Relaxed structures: CsInI2

Films of CsInI2 with (10-10) faces were cut to different thicknesses. Each has the bulk's composition, and bare surfaces. Indices refer to the conventional cell of the ordered crystal (P-3m1). The in-plane lattice was held at the bulk's, and all atoms relaxed.

The (10-10) surface of CsInI2 (P-3m1), 4.5 Å film, relaxed in PBE (Quantum ESPRESSO):
4
Lattice="5.172 0 0 0 8.9315 0 0 0 15.9881" pbc="T T F"
I 0 2.481 6.937
Cs 2.586 0 7.994
In 2.586 4.466 7.994
I 0 6.451 9.052

The (10-10) surface of CsInI2 (P-3m1), 9.0 Å film, relaxed in PBE (Quantum ESPRESSO):
8
Lattice="5.172 0 0 0 8.9315 0 0 0 20.4702" pbc="T T F"
I 0 2.423 6.887
Cs 2.586 8.75 7.884
In 2.586 4.225 8.124
I 0 6.52 9.651
I 2.586 2.412 10.819
In 0 4.706 12.346
Cs 0 0.182 12.586
I 2.586 6.508 13.583

The (10-10) surface of CsInI2 (P-3m1), 13.4 Å film, relaxed in PBE (Quantum ESPRESSO):
12
Lattice="5.172 0 0 0 8.9315 0 0 0 24.9523" pbc="T T F"
I 0 2.407 6.938
Cs 2.586 8.743 7.863
In 2.586 4.239 8.16
I 0 6.474 9.569
I 2.586 2.46 10.931
Cs 0 0 12.476
In 0 4.466 12.476
I 2.586 6.471 14.021
I 0 2.457 15.383
In 2.586 4.692 16.792
Cs 2.586 0.189 17.09
I 0 6.524 18.014

The (10-10) surface of CsInI2 (P-3m1), 17.9 Å film, relaxed in PBE (Quantum ESPRESSO):
16
Lattice="5.172 0 0 0 8.9315 0 0 0 29.4344" pbc="T T F"
I 0 2.413 6.925
Cs 2.586 8.747 7.874
In 2.586 4.254 8.127
I 0 6.485 9.605
I 2.586 2.489 10.877
Cs 0 0.099 12.46
In 0 4.551 12.455
I 2.586 6.49 13.892
I 0 2.442 15.542
In 2.586 4.381 16.979
Cs 2.586 8.833 16.974
I 0 6.443 18.557
I 2.586 2.447 19.829
In 0 4.678 21.307
Cs 0 0.185 21.56
I 2.586 6.519 22.509
